Relaxed surfaces of Ta2N3 (Pnma)

Miller indices refer to the conventional cell with roughly a = 8.2 Å, b = 3.0 Å, c = 8.1 Å. A slab's termination, or an adsorbate's site, needn't be the most stable one. Unless it was free, the lattice is the bulk crystal's, which may come from another functional.

A (100) slab with S added as an adsorbate (72 N, 1 S and 48 Ta atoms), relaxed in r2SCAN with the first 60 atoms held:
121
Lattice="2.9811 8.1478 0 -8.9432 0 0 0 0 30.7844" pbc="T T F"
N -8.198 1.04 5.718
N -5.217 1.04 5.718
N -2.236 1.04 5.718
Ta -6.707 0.165 6.494
Ta -3.726 0.165 6.494
Ta -0.745 0.165 6.494
N -5.217 6.684 6.982
N -2.236 6.684 6.982
N 0.745 6.684 6.982
N -6.707 3.712 7.071
N -3.726 3.712 7.071
N -0.745 3.712 7.071
Ta -6.707 5.536 7.868
Ta -3.726 5.536 7.868
Ta -0.745 5.536 7.868
Ta -5.217 2.768 8.099
Ta -2.236 2.768 8.099
Ta 0.745 2.768 8.099
N -6.707 1.063 8.259
N -3.726 1.063 8.259
N -0.745 1.063 8.259
N -5.217 4.612 9.07
N -2.236 4.612 9.07
N 0.745 4.612 9.07
N -3.726 6.812 9.593
N -0.745 6.812 9.593
N 2.236 6.812 9.593
Ta -8.198 0.137 9.679
Ta -5.217 0.137 9.679
Ta -2.236 0.137 9.679
N -5.217 2.406 10.231
N -2.236 2.406 10.231
N 0.745 2.406 10.231
Ta -6.707 3.92 10.514
Ta -3.726 3.92 10.514
Ta -0.745 3.92 10.514
N -6.707 0.46 11.167
N -3.726 0.46 11.167
N -0.745 0.46 11.167
N -5.217 5.127 11.655
N -2.236 5.127 11.655
N 0.745 5.127 11.655
Ta -3.726 6.632 11.875
Ta -0.745 6.632 11.875
Ta 2.236 6.632 11.875
Ta -8.198 1.556 12.319
Ta -5.217 1.556 12.319
Ta -2.236 1.556 12.319
N -6.707 3.076 12.5
N -3.726 3.076 12.5
N -0.745 3.076 12.5
N -5.217 7.783 13.093
N -2.236 7.783 13.093
N 0.745 7.783 13.093
Ta -5.217 4.157 13.685
Ta -2.236 4.157 13.685
Ta 0.745 4.157 13.685
N -6.707 5.726 13.852
N -3.726 5.726 13.852
N -0.745 5.726 13.852
N -8.2 1.625 14.425
N -5.217 1.623 14.433
N -2.236 1.625 14.425
Ta -3.728 0.046 14.601
Ta -6.701 0.055 14.591
Ta -0.752 0.056 14.592
N -6.715 3.674 15.191
N -3.717 3.672 15.195
N -0.747 3.687 15.2
N -5.215 7.142 15.782
N -2.24 7.124 15.798
N 0.748 7.125 15.795
Ta -6.691 5.595 15.966
Ta -3.74 5.594 15.963
Ta -0.747 5.603 15.989
Ta -5.224 2.541 16.386
Ta -2.232 2.558 16.392
Ta 0.745 2.567 16.385
N -6.705 1.046 16.609
N -3.73 1.045 16.615
N -0.748 1.056 16.604
N -5.216 4.514 17.132
N -2.234 4.524 17.143
N 0.744 4.526 17.145
Ta -5.214 8.005 17.706
Ta -2.227 7.974 17.788
Ta 0.721 7.979 17.77
N -3.764 6.476 18.082
N -0.747 6.453 18.081
N 2.271 6.482 18.058
N 0.794 2.678 18.542
N -5.231 2.729 18.63
N -2.301 2.686 18.554
Ta -6.713 4.238 18.678
Ta -3.722 4.237 18.672
Ta -0.75 4.204 18.741
N -0.767 0.537 19.139
N -6.711 0.519 19.182
N -3.756 0.543 19.212
N -2.29 5.115 19.993
N 0.837 5.132 20.021
N -5.228 5.153 20.04
Ta -0.749 6.798 20.225
Ta 2.147 6.902 20.21
Ta -2.301 1.546 20.34
Ta -8.24 1.556 20.266
Ta -3.652 6.856 20.261
Ta -5.254 1.497 20.392
N -0.771 2.908 20.73
N -6.752 2.717 21.14
N -5.236 7.812 21.074
N -3.766 2.696 21.223
N 0.788 7.915 21.219
N -2.275 7.873 21.255
Ta -5.137 4.297 21.8
Ta 0.761 4.217 22.032
Ta -2.072 4.339 22.01
N -0.678 5.611 22.013
N -3.664 5.31 22.433
N -6.648 5.037 22.714
S -0.688 3.097 23.616

A (100) slab with S added as an adsorbate (72 N, 1 S and 48 Ta atoms), relaxed in r2SCAN with the first 60 atoms held:
121
Lattice="2.9811 8.1478 0 -8.9432 0 0 0 0 30.7844" pbc="T T F"
N -8.198 1.04 5.718
N -5.217 1.04 5.718
N -2.236 1.04 5.718
Ta -6.707 0.165 6.494
Ta -3.726 0.165 6.494
Ta -0.745 0.165 6.494
N -5.217 6.684 6.982
N -2.236 6.684 6.982
N 0.745 6.684 6.982
N -6.707 3.712 7.071
N -3.726 3.712 7.071
N -0.745 3.712 7.071
Ta -6.707 5.536 7.868
Ta -3.726 5.536 7.868
Ta -0.745 5.536 7.868
Ta -5.217 2.768 8.099
Ta -2.236 2.768 8.099
Ta 0.745 2.768 8.099
N -6.707 1.063 8.259
N -3.726 1.063 8.259
N -0.745 1.063 8.259
N -5.217 4.612 9.07
N -2.236 4.612 9.07
N 0.745 4.612 9.07
N -3.726 6.812 9.593
N -0.745 6.812 9.593
N 2.236 6.812 9.593
Ta -8.198 0.137 9.679
Ta -5.217 0.137 9.679
Ta -2.236 0.137 9.679
N -5.217 2.406 10.231
N -2.236 2.406 10.231
N 0.745 2.406 10.231
Ta -6.707 3.92 10.514
Ta -3.726 3.92 10.514
Ta -0.745 3.92 10.514
N -6.707 0.46 11.167
N -3.726 0.46 11.167
N -0.745 0.46 11.167
N -5.217 5.127 11.655
N -2.236 5.127 11.655
N 0.745 5.127 11.655
Ta -3.726 6.632 11.875
Ta -0.745 6.632 11.875
Ta 2.236 6.632 11.875
Ta -8.198 1.556 12.319
Ta -5.217 1.556 12.319
Ta -2.236 1.556 12.319
N -6.707 3.076 12.5
N -3.726 3.076 12.5
N -0.745 3.076 12.5
N -5.217 7.783 13.093
N -2.236 7.783 13.093
N 0.745 7.783 13.093
Ta -5.217 4.157 13.685
Ta -2.236 4.157 13.685
Ta 0.745 4.157 13.685
N -6.707 5.726 13.852
N -3.726 5.726 13.852
N -0.745 5.726 13.852
N -8.2 1.648 14.431
N -5.215 1.647 14.432
N -2.237 1.644 14.434
Ta -6.713 0.086 14.598
Ta -3.721 0.08 14.594
Ta -0.745 0.075 14.605
N -6.708 3.702 15.202
N -3.732 3.694 15.186
N -0.739 3.692 15.19
N -5.214 7.147 15.794
N 0.742 7.143 15.793
N -2.236 7.158 15.787
Ta -6.707 5.625 15.961
Ta -3.717 5.619 15.954
Ta -0.754 5.618 15.953
Ta -5.193 2.578 16.401
Ta -2.243 2.562 16.404
Ta 0.723 2.563 16.403
N -3.723 1.049 16.63
N -6.71 1.072 16.621
N -0.747 1.052 16.634
N -5.213 4.549 17.123
N -2.236 4.542 17.117
N 0.74 4.547 17.121
Ta -2.236 8.022 17.721
Ta -5.226 7.989 17.799
Ta 0.754 7.976 17.801
N -3.696 6.494 18.065
N -0.779 6.49 18.086
N 2.234 6.466 18.075
N -5.23 2.734 18.638
Ta -3.725 4.226 18.626
Ta -0.749 4.232 18.616
N -2.242 2.741 18.657
N 0.767 2.752 18.657
Ta -6.708 4.273 18.653
N -6.712 0.538 19.181
N -3.719 0.526 19.197
N -0.745 0.555 19.212
N -5.187 5.136 20.024
N -2.262 5.147 20.004
N 0.74 5.136 20.007
Ta 2.237 6.848 20.205
Ta -3.815 6.872 20.214
Ta -5.229 1.486 20.343
Ta -0.657 6.854 20.258
Ta -8.192 1.496 20.395
Ta -2.214 1.494 20.378
N -2.248 7.773 21.118
N -3.736 2.716 21.204
N -6.688 2.647 21.298
N -0.746 2.721 21.291
N -5.174 7.871 21.263
N 0.714 7.882 21.271
Ta -2.235 4.282 21.747
Ta 0.7 4.205 21.847
Ta -5.177 4.164 21.862
N -6.684 5.543 22.069
N -0.734 5.297 22.39
N -3.722 5.098 22.612
S -6.733 4.895 23.67

A (100) slab with S added as an adsorbate (72 N, 1 S and 48 Ta atoms), relaxed in r2SCAN with the first 60 atoms held:
121
Lattice="2.9811 8.1478 0 -8.9432 0 0 0 0 30.7844" pbc="T T F"
N -8.198 1.04 5.718
N -5.217 1.04 5.718
N -2.236 1.04 5.718
Ta -6.707 0.165 6.494
Ta -3.726 0.165 6.494
Ta -0.745 0.165 6.494
N -5.217 6.684 6.982
N -2.236 6.684 6.982
N 0.745 6.684 6.982
N -6.707 3.712 7.071
N -3.726 3.712 7.071
N -0.745 3.712 7.071
Ta -6.707 5.536 7.868
Ta -3.726 5.536 7.868
Ta -0.745 5.536 7.868
Ta -5.217 2.768 8.099
Ta -2.236 2.768 8.099
Ta 0.745 2.768 8.099
N -6.707 1.063 8.259
N -3.726 1.063 8.259
N -0.745 1.063 8.259
N -5.217 4.612 9.07
N -2.236 4.612 9.07
N 0.745 4.612 9.07
N -3.726 6.812 9.593
N -0.745 6.812 9.593
N 2.236 6.812 9.593
Ta -8.198 0.137 9.679
Ta -5.217 0.137 9.679
Ta -2.236 0.137 9.679
N -5.217 2.406 10.231
N -2.236 2.406 10.231
N 0.745 2.406 10.231
Ta -6.707 3.92 10.514
Ta -3.726 3.92 10.514
Ta -0.745 3.92 10.514
N -6.707 0.46 11.167
N -3.726 0.46 11.167
N -0.745 0.46 11.167
N -5.217 5.127 11.655
N -2.236 5.127 11.655
N 0.745 5.127 11.655
Ta -3.726 6.632 11.875
Ta -0.745 6.632 11.875
Ta 2.236 6.632 11.875
Ta -8.198 1.556 12.319
Ta -5.217 1.556 12.319
Ta -2.236 1.556 12.319
N -6.707 3.076 12.5
N -3.726 3.076 12.5
N -0.745 3.076 12.5
N -5.217 7.783 13.093
N -2.236 7.783 13.093
N 0.745 7.783 13.093
Ta -5.217 4.157 13.685
Ta -2.236 4.157 13.685
Ta 0.745 4.157 13.685
N -6.707 5.726 13.852
N -3.726 5.726 13.852
N -0.745 5.726 13.852
N -8.198 1.613 14.433
N -5.218 1.612 14.433
N -2.237 1.614 14.432
Ta -6.708 0.047 14.592
Ta -3.721 0.038 14.601
Ta -0.751 0.046 14.603
N -6.715 3.673 15.184
N -3.726 3.662 15.175
N -0.739 3.67 15.189
N -5.212 7.135 15.807
N -2.244 7.131 15.806
N 0.746 7.118 15.811
Ta -6.693 5.593 15.962
Ta -3.728 5.587 15.96
Ta -0.76 5.591 15.963
Ta -2.257 2.541 16.384
Ta -5.204 2.553 16.377
Ta 0.751 2.553 16.377
N -6.706 1.034 16.614
N -3.725 1.021 16.617
N -0.75 1.037 16.619
N -5.217 4.515 17.125
N -2.237 4.509 17.124
N 0.743 4.519 17.118
Ta -5.227 8.032 17.743
Ta -2.233 8.035 17.739
Ta 0.745 7.991 17.808
N -3.726 6.512 18.116
N -0.784 6.482 18.081
N 2.271 6.485 18.081
N -5.221 2.647 18.618
N -2.239 2.648 18.623
N 0.746 2.647 18.598
Ta -3.724 4.149 18.595
Ta -6.732 4.198 18.644
Ta -0.727 4.196 18.648
N -6.714 0.495 19.212
N -3.727 0.479 19.234
N -0.75 0.486 19.233
N -5.204 5.082 19.92
N -2.251 5.078 19.922
N 0.743 5.083 19.907
Ta -0.656 6.737 20.253
Ta 2.138 6.741 20.259
Ta -3.733 6.81 20.346
Ta -2.237 1.442 20.418
Ta -8.21 1.495 20.366
Ta -5.213 1.476 20.365
N -3.736 2.641 21.247
N -6.697 2.693 21.173
N -0.758 2.685 21.189
N -5.223 7.773 21.153
N -2.238 7.757 21.158
N 0.74 7.809 21.29
Ta -5.255 4.301 21.707
Ta -2.203 4.297 21.708
Ta 0.745 4.096 22.213
N -6.717 5.388 22.172
N -3.728 5.365 22.211
N -0.742 5.382 22.175
S 0.759 3.121 24.178

A (111) slab (48 N and 32 Ta atoms), relaxed in r2SCAN:
80
Lattice="8.676 0 0 1.0243 8.6551 0 0 0 25.2257" pbc="T T F"
N 4.686 5.751 6.92
N 7.291 7.442 7.486
Ta 3.007 5.316 7.728
Ta 6.824 0.754 7.844
Ta 1.137 2.652 7.79
N 1.976 7.037 7.842
N 0.895 4.643 7.998
N 7.886 2.428 8.343
Ta 5.736 6.488 8.303
N 2.921 3.257 8.414
Ta 8.916 6.459 8.494
N 1.577 0.946 8.785
N 5.395 1.567 8.774
N 6.941 5.109 9.102
N 4.834 8.172 9.168
N 8.679 8.586 9.323
N 3.555 5.661 9.523
Ta 3.45 1.553 9.619
Ta 6.494 3.272 9.806
Ta 2.86 7.735 9.774
Ta 1.852 4.196 10.133
Ta 8.816 1.654 10.227
Ta 6.758 8.535 10.324
N 1.019 6.193 10.371
N 4.496 3.259 10.567
N 8.589 3.732 10.817
N 5.978 6.672 10.891
N 6.848 1.641 11.114
N 1.93 2.311 11.092
Ta 7.733 5.734 11.253
N 0.634 0.004 11.439
Ta 4.449 5.232 11.379
N 4.364 0.763 11.507
N 3.612 7.222 11.697
N 6.25 4.29 11.783
N 7.833 7.715 11.918
N 2.471 4.748 12.117
Ta 2.424 0.623 12.371
Ta 5.373 2.473 12.406
Ta 1.667 6.781 12.471
Ta 0.864 3.285 12.755
Ta 5.833 7.593 12.82
Ta 7.758 0.788 12.855
N 8.736 5.318 13.109
N 3.373 2.35 13.307
N 4.956 5.776 13.443
N 7.594 2.844 13.528
N 5.818 0.648 13.719
N 0.872 1.407 13.786
Ta 6.757 4.834 13.847
Ta 3.473 4.332 13.972
N 9.276 7.754 14.134
N 4.359 8.425 14.112
N 5.229 3.394 14.335
N 2.617 6.334 14.408
N 6.71 6.807 14.659
Ta 4.449 1.53 14.902
N 1.511 3.873 14.854
Ta 2.39 8.412 14.999
Ta 9.354 5.87 15.093
Ta 4.712 6.793 15.419
Ta 8.346 2.331 15.451
Ta 7.756 8.513 15.606
N 7.652 4.405 15.703
N 2.528 1.48 15.903
N 6.372 1.894 16.057
N 4.265 4.957 16.124
N 8.605 0.465 16.441
N 5.812 8.499 16.451
Ta 2.29 3.606 16.731
N 8.286 6.809 16.812
Ta 5.47 3.578 16.922
N 3.32 7.638 16.883
N 1.635 5.423 17.228
Ta 3.358 0.657 17.382
N 0.555 3.029 17.383
Ta 1.394 7.414 17.436
Ta 8.199 4.75 17.498
N 3.915 2.624 17.74
N 6.52 4.315 18.306

A (302) slab (60 N and 40 Ta atoms), relaxed in r2SCAN:
100
Lattice="2.9811 0 0 0 29.4241 0 0 0 27.3294" pbc="T T F"
N 2.236 2.368 7.629
N 2.236 5.191 7.759
N 2.236 8.046 8.025
N 0.745 17.006 8.184
Ta 0.745 3.733 8.299
Ta 0.745 6.632 8.395
N 0.745 13.156 8.423
N 0.745 29.186 8.474
Ta 2.236 0.998 9.093
Ta 0.745 14.988 9.107
Ta 2.236 17.892 9.159
Ta 2.236 9.162 9.67
N 0.745 10.636 9.715
Ta 2.236 12.389 9.726
N 2.236 20.07 9.732
Ta 0.745 27.57 9.704
N 2.236 3.136 9.796
N 2.236 23.028 10.014
N 2.236 26.051 10.023
N 0.745 5.297 10.083
N 0.745 7.696 10.149
N 2.236 16.005 10.239
Ta 0.745 21.518 10.477
N 0.745 13.631 10.703
N 0.745 18.04 10.738
Ta 0.745 24.461 10.726
N 2.236 28.582 10.678
N 0.745 1.323 10.768
Ta 2.236 6.428 11.15
Ta 0.745 3.373 11.292
Ta 2.236 19.126 11.732
N 2.236 9.055 11.804
Ta 0.745 16.242 11.89
N 2.236 11.871 11.959
N 2.236 21.133 12.007
Ta 2.236 27.189 12.239
Ta 2.236 0.716 12.272
N 2.236 4.559 12.292
N 0.745 23.216 12.422
Ta 0.745 10.419 12.542
N 0.745 25.655 12.496
N 2.236 14.911 12.627
N 0.745 6.733 12.71
Ta 0.745 13.334 12.803
N 0.745 28.657 12.866
N 0.745 2.179 12.959
N 2.236 17.37 12.972
N 0.745 19.436 13.304
Ta 2.236 24.379 13.365
Ta 0.745 21.444 13.61
Ta 2.236 7.84 13.719
Ta 0.745 4.905 13.964
N 2.236 9.848 14.025
N 0.745 11.914 14.357
N 2.236 27.105 14.371
N 2.236 0.627 14.463
Ta 2.236 15.95 14.526
N 2.236 22.551 14.619
N 0.745 14.373 14.703
N 2.236 3.629 14.833
Ta 2.236 18.865 14.788
N 2.236 6.068 14.907
N 0.745 24.725 15.037
Ta 0.745 2.095 15.091
Ta 0.745 28.568 15.057
N 0.745 8.151 15.323
Ta 2.236 13.042 15.44
N 0.745 17.413 15.37
N 0.745 20.229 15.526
Ta 0.745 10.158 15.597
Ta 2.236 25.911 16.038
Ta 0.745 22.856 16.179
Ta 2.236 4.823 16.604
N 2.236 11.244 16.591
N 2.236 15.653 16.626
N 2.236 27.961 16.561
N 0.745 0.702 16.651
Ta 2.236 7.766 16.852
N 0.745 13.279 17.091
N 2.236 21.588 17.18
N 2.236 23.987 17.247
N 0.745 3.233 17.307
N 0.745 6.256 17.316
N 0.745 26.148 17.533
Ta 2.236 1.714 17.625
N 0.745 9.214 17.598
Ta 0.745 16.895 17.603
N 2.236 18.648 17.614
Ta 0.745 20.122 17.659
Ta 0.745 11.392 18.171
Ta 2.236 14.296 18.222
Ta 0.745 28.286 18.237
N 2.236 0.098 18.855
N 2.236 16.128 18.907
Ta 2.236 22.652 18.934
Ta 2.236 25.551 19.031
N 2.236 12.278 19.146
N 0.745 21.238 19.305
N 0.745 24.093 19.571
N 0.745 26.916 19.7

A (201) slab (36 N and 24 Ta atoms), relaxed in r2SCAN:
60
Lattice="2.9811 0 0 0 18.2379 0 0 0 26.8961" pbc="T T F"
N 0.745 17.941 7.728
N 0.745 14.179 8.443
Ta 2.236 0.725 8.573
N 2.236 8.868 8.739
N 2.236 2.957 8.783
N 2.236 5.987 8.764
Ta 0.745 16.086 8.91
Ta 0.745 4.454 9.309
Ta 0.745 7.505 9.272
Ta 2.236 13.558 9.819
N 2.236 17.244 9.9
N 0.745 11.792 9.975
N 0.745 1.108 10.111
Ta 2.236 10.318 10.151
N 0.745 14.905 10.65
N 0.745 8.971 10.831
Ta 2.236 2.378 10.909
N 2.236 4.444 10.898
N 0.745 6.682 11.177
Ta 0.745 17.732 11.495
Ta 2.236 7.964 12.049
N 2.236 13.319 12.126
N 2.236 10.51 12.318
N 2.236 0.765 12.41
N 0.745 2.893 12.438
Ta 0.745 4.937 12.407
N 2.236 16.497 12.389
Ta 0.745 14.927 12.756
Ta 0.745 11.968 12.911
N 2.236 6.144 13.328
N 0.745 8.34 13.568
Ta 2.236 2.517 13.985
Ta 2.236 17.795 14.14
Ta 2.236 9.548 14.489
N 2.236 11.592 14.458
N 0.745 13.72 14.486
N 0.745 16.226 14.507
N 0.745 3.975 14.578
N 0.745 1.166 14.77
Ta 0.745 6.521 14.847
Ta 2.236 14.991 15.401
N 2.236 7.803 15.719
N 0.745 10.041 15.998
Ta 0.745 12.107 15.987
N 2.236 5.514 16.065
N 2.236 17.818 16.246
Ta 0.745 4.167 16.745
N 2.236 13.377 16.786
N 2.236 2.693 16.921
N 0.745 15.479 16.996
Ta 0.745 0.927 17.078
Ta 2.236 6.98 17.624
Ta 2.236 10.031 17.587
Ta 2.236 16.637 17.987
N 0.745 8.498 18.132
N 0.745 11.528 18.113
N 0.745 5.617 18.158
Ta 0.745 13.76 18.323
N 2.236 0.306 18.453
N 2.236 14.781 19.169

A (301) slab (48 N and 32 Ta atoms), relaxed in r2SCAN with the first 32 atoms held:
80
Lattice="2.9811 0 0 0 25.779 0 0 0 25.3273" pbc="T T F"
Ta 2.236 11.46 10.723
N 2.236 22.723 10.76
Ta 0.745 24.24 11.048
Ta 2.236 17.178 11.145
Ta 2.236 4.366 11.171
N 2.236 19.761 11.264
N 0.745 5.938 11.474
Ta 0.745 8.522 11.594
Ta 0.745 21.333 11.567
Ta 2.236 1.459 11.69
N 0.745 2.976 11.979
Ta 0.745 14.239 12.016
N 0.745 12.16 12.183
N 2.236 9.959 12.299
N 0.745 0.02 12.434
N 0.745 17.801 12.627
N 2.236 15.624 12.7
N 2.236 7.626 12.893
N 0.745 23.466 13.028
N 2.236 21.265 13.144
N 2.236 4.67 13.349
Ta 2.236 19.186 13.311
Ta 0.745 6.187 13.637
Ta 2.236 24.903 13.734
Ta 2.236 12.092 13.76
N 2.236 1.707 13.853
N 0.745 13.664 14.063
Ta 0.745 3.279 14.156
Ta 0.745 16.247 14.182
Ta 2.236 9.184 14.279
N 0.745 10.702 14.567
Ta 0.745 21.965 14.605
N 0.745 2.615 7.557
N 2.236 17.687 7.696
N 0.745 8.636 7.776
N 2.236 5.834 8.01
Ta 2.236 3.757 8.203
N 2.236 14.841 8.178
N 0.745 23.501 8.389
Ta 0.745 16.362 8.492
Ta 2.236 9.562 8.556
N 2.236 11.859 8.6
N 0.745 20.701 8.696
Ta 2.236 22.361 8.776
Ta 2.236 19.153 8.946
Ta 0.745 13.399 8.954
Ta 0.745 1.103 9.194
Ta 0.745 6.513 9.2
N 0.745 4.49 9.627
N 2.236 2.398 9.796
N 0.745 18.056 9.847
N 2.236 7.925 10.027
N 0.745 10.095 10.125
N 2.236 25.612 10.071
N 2.236 13.534 10.531
N 0.745 15.797 10.466
N 0.745 19.891 14.797
N 2.236 17.628 14.862
N 2.236 23.33 15.203
N 0.745 7.812 15.256
N 0.745 25.5 15.3
N 0.745 5.247 15.532
N 2.236 15.368 15.48
N 2.236 3.156 15.7
Ta 2.236 1.132 16.128
Ta 2.236 6.543 16.133
Ta 0.745 14.271 16.381
Ta 2.236 20.026 16.373
Ta 0.745 11.063 16.552
N 2.236 12.723 16.632
N 0.745 21.566 16.727
Ta 2.236 17.063 16.835
Ta 0.745 23.863 16.772
N 2.236 9.924 16.938
Ta 0.745 3.889 17.124
N 0.745 18.583 17.149
N 0.745 1.811 17.317
N 0.745 15.738 17.632
N 2.236 24.788 17.551
N 2.236 5.031 17.77

A (211) slab (60 N and 40 Ta atoms), relaxed in r2SCAN:
100
Lattice="8.676 0 0 2.0486 9.9209 0 0 0 26.9669" pbc="T T F"
N 5.327 9.688 7.635
N 6.244 1.137 7.816
N 2.306 9.75 7.773
Ta 3.806 8.488 8.047
N 2.785 2.485 8.09
N 2.761 6.775 8.149
Ta 4.372 1.069 8.508
N 7.981 7.412 8.619
Ta 9.127 9.484 8.579
N 8.081 4.576 8.812
Ta 1.311 1.31 8.9
Ta 9.617 6.26 8.852
Ta 6.408 5.992 9.184
Ta 7.408 2.713 9.288
N 4.617 5.013 9.47
N 5.277 7.575 9.487
Ta 3.111 3.526 9.751
N 5.26 2.522 9.941
N 3.549 9.119 9.934
N 7.347 9.648 10.015
N 7.803 0.767 10.052
N 9.954 7.915 10.072
N 2.909 1.258 10.208
N 0.996 2.827 10.232
Ta 3.461 6.849 10.319
N 2.015 5.255 10.376
Ta 8.103 7.63 10.931
Ta 5.461 9.237 10.853
Ta 8.719 4.645 11.083
N 6.902 5.755 11.057
N 7.24 3.066 11.306
Ta 5.423 4.148 11.308
Ta 2.092 9.435 11.441
Ta 6.108 1.2 11.453
N 3.469 3.477 11.835
Ta 2.022 1.869 12.013
N 4.394 5.919 12.014
N 2.625 7.459 12.247
N 4.246 0.807 12.303
N 6.412 7.993 12.323
N 8.858 9.116 12.3
N 8.973 6.352 12.364
N 3.939 9.659 12.41
N 8.795 1.246 12.645
Ta 2.431 5.309 12.623
N 1.066 3.71 12.8
Ta 4.502 7.676 13.122
Ta 7.06 6.005 13.218
Ta 7.805 3.036 13.405
N 5.977 4.139 13.391
N 6.253 1.482 13.576
Ta 4.426 2.586 13.562
Ta 7.219 9.538 13.749
Ta 9.777 7.866 13.845
N 2.489 1.912 14.166
Ta 1.124 0.312 14.344
N 3.436 4.376 14.322
N 1.664 5.883 14.557
N 7.867 7.55 14.644
N 5.306 9.19 14.603
N 7.985 4.815 14.664
N 5.422 6.427 14.667
N 2.978 8.084 14.72
Ta 1.532 3.752 14.954
N 9.885 9.624 14.953
N 8.762 2.145 15.131
Ta 6.122 4.422 15.514
Ta 3.511 6.108 15.526
Ta 6.808 1.474 15.659
N 4.99 2.556 15.661
Ta 3.512 0.977 15.884
N 7.377 9.788 15.91
Ta 6.177 7.912 16.036
Ta 8.818 6.305 16.114
N 1.54 0.367 16.591
Ta 2.142 8.693 16.648
N 2.559 2.795 16.735
N 9.321 4.364 16.759
N 4.428 4.855 16.915
N 4.325 7.627 16.895
N 6.97 3.1 17.026
N 6.932 5.894 16.952
N 2.054 6.423 17.033
Ta 0.443 2.096 17.216
N 7.614 0.609 17.497
N 9.002 7.968 17.48
Ta 4.822 2.909 17.679
Ta 7.871 9.551 17.783
Ta 2.244 4.312 18.067
Ta 4.662 9.283 18.115
N 4.149 1.046 18.155
N 6.298 8.13 18.348
Ta 5.152 6.058 18.387
Ta 7.859 4.552 18.459
N 2.842 8.768 18.818
N 0.769 3.136 18.877
Ta 1.797 7.054 18.919
N 5.987 4.485 19.151
N 3.297 5.793 19.194
N 8.952 5.854 19.332
